Relaxed surfaces of C6Si6N22Zr21 (R-3m)

Miller indices refer to the conventional cell with roughly a = 3.2 Å, c = 218.7 Å. A slab's termination, or an adsorbate's site, needn't be the most stable one. Unless it was free, the lattice is the bulk crystal's, which may come from another functional.

A (0001) slab (12 C, 44 N, 12 Si and 42 Zr atoms), relaxed in r2SCAN with the first 96 atoms held:
110
Lattice="3.1923 0 0 0 5.5292 0 0 0 87.918" pbc="T T F"
Zr 1.596 0.922 12.921
Zr 0 3.686 12.921
N 0 0 14.346
N 1.596 2.765 14.346
Zr 0 1.843 15.632
Zr 1.596 4.608 15.632
N 1.596 0.922 16.917
N 0 3.686 16.917
Zr 0 0 18.342
Zr 1.596 2.765 18.342
N 1.596 0.922 19.767
N 0 3.686 19.767
Zr 0 1.843 21.052
Zr 1.596 4.608 21.052
N 0 0 22.338
N 1.596 2.765 22.338
Zr 1.596 0.922 23.763
Zr 0 3.686 23.763
N 0 0 25.188
N 1.596 2.765 25.188
Zr 0 1.843 26.473
Zr 1.596 4.608 26.473
N 1.596 0.922 27.759
N 0 3.686 27.759
Zr 0 0 29.185
Zr 1.596 2.765 29.185
N 1.596 0.922 30.609
N 0 3.686 30.609
Zr 0 1.843 31.893
Zr 1.596 4.608 31.893
N 0 0 33.179
N 1.596 2.765 33.179
Zr 1.596 0.922 34.606
Zr 0 3.686 34.606
N 0 0 36.03
N 1.596 2.765 36.03
Zr 0 1.843 37.313
Zr 1.596 4.608 37.313
N 1.596 0.922 38.593
N 0 3.686 38.593
Zr 0 0 40.03
Zr 1.596 2.765 40.03
N 1.596 0.922 41.445
N 0 3.686 41.445
Zr 0 1.843 42.727
Zr 1.596 4.608 42.727
N 0 0 43.9
N 1.596 2.765 43.9
Si 0 0 45.646
Si 1.596 2.765 45.646
C 1.596 0.922 46.247
C 0 3.686 46.247
Si 1.596 0.922 48.141
Si 0 3.686 48.141
C 0 1.843 48.749
C 1.596 4.608 48.749
Si 0 1.843 50.639
Si 1.596 4.608 50.639
C 0 0 51.273
C 1.596 2.765 51.273
C 0 0 52.909
C 1.596 2.765 52.909
Si 1.596 0.922 53.543
Si 0 3.686 53.543
C 1.596 0.922 55.433
C 0 3.686 55.433
Si 0 1.843 56.041
Si 1.596 4.608 56.041
C 0 1.843 57.935
C 1.596 4.608 57.935
Si 0 0 58.536
Si 1.596 2.765 58.536
N 0 0 60.282
N 1.596 2.765 60.282
Zr 1.596 0.922 61.454
Zr 0 3.686 61.454
N 0 1.843 62.737
N 1.596 4.608 62.737
Zr 0 0 64.151
Zr 1.596 2.765 64.151
N 0 1.843 65.589
N 1.596 4.608 65.589
Zr 1.596 0.922 66.869
Zr 0 3.686 66.869
N 0 0 68.151
N 1.596 2.765 68.151
Zr 0 1.843 69.575
Zr 1.596 4.608 69.575
N 0 0 71.003
N 1.596 2.765 71.003
Zr 1.596 0.922 72.289
Zr 0 3.686 72.289
N 0 1.843 73.573
N 1.596 4.608 73.573
Zr 0 0 74.997
Zr 1.596 2.765 74.997
Zr 0 5.272 7.759
N 1.596 0.777 8.871
N 0 3.735 9.013
Zr 0 1.809 10.085
Zr 1.596 4.545 10.346
N 0 0.013 11.519
N 1.596 2.699 11.498
N 0 1.856 76.399
N 1.596 4.543 76.42
Zr 1.596 0.86 77.575
Zr 0 3.654 77.834
N 0 0.049 78.907
N 1.596 2.622 79.048
Zr 0 1.588 80.16

A (0001) slab (6 C, 22 N, 6 Si and 21 Zr atoms), relaxed in r2SCAN:
55
Lattice="3.1923 0 0 -1.5961 2.7646 0 0 0 86.282" pbc="T T F"
C 0 0 7.718
Si 1.596 0.922 8.05
C 1.596 0.922 10.04
Si 0 1.843 10.61
C 0 1.843 12.522
Si 0 0 13.113
N 0 0 14.869
Zr 1.596 0.922 16.032
N 0 1.843 17.323
Zr 0 0 18.737
N 0 1.843 20.173
Zr 1.596 0.922 21.45
N 0 0 22.736
Zr 0 1.843 24.161
N 0 0 25.588
Zr 1.596 0.922 26.873
N 0 1.843 28.159
Zr 0 0 29.583
N 0 1.843 31.009
Zr 1.596 0.922 32.296
N 0 0 33.582
Zr 0 1.843 35.006
N 0 0 36.432
Zr 1.596 0.922 37.718
N 0 1.843 39.005
Zr 0 0 40.43
N 0 1.843 41.855
Zr 1.596 0.922 43.141
N 0 0 44.427
Zr 0 1.843 45.852
N 0 0 47.277
Zr 1.596 0.922 48.564
N 0 1.843 49.85
Zr 0 0 51.276
N 0 1.843 52.7
Zr 1.596 0.922 53.986
N 0 0 55.273
Zr 0 1.843 56.699
N 0 0 58.123
Zr 1.596 0.922 59.409
N 0 1.843 60.694
Zr 0 0 62.121
N 0 1.843 63.546
Zr 1.596 0.922 64.832
N 0 0 66.109
Zr 0 1.843 67.545
N 0 0 68.959
Zr 1.596 0.922 70.25
N 0 1.843 71.413
Si 0 1.843 73.169
C 0 0 73.76
Si 0 0 75.672
C 1.596 0.922 76.242
Si 1.596 0.922 78.232
C 0 1.843 78.564
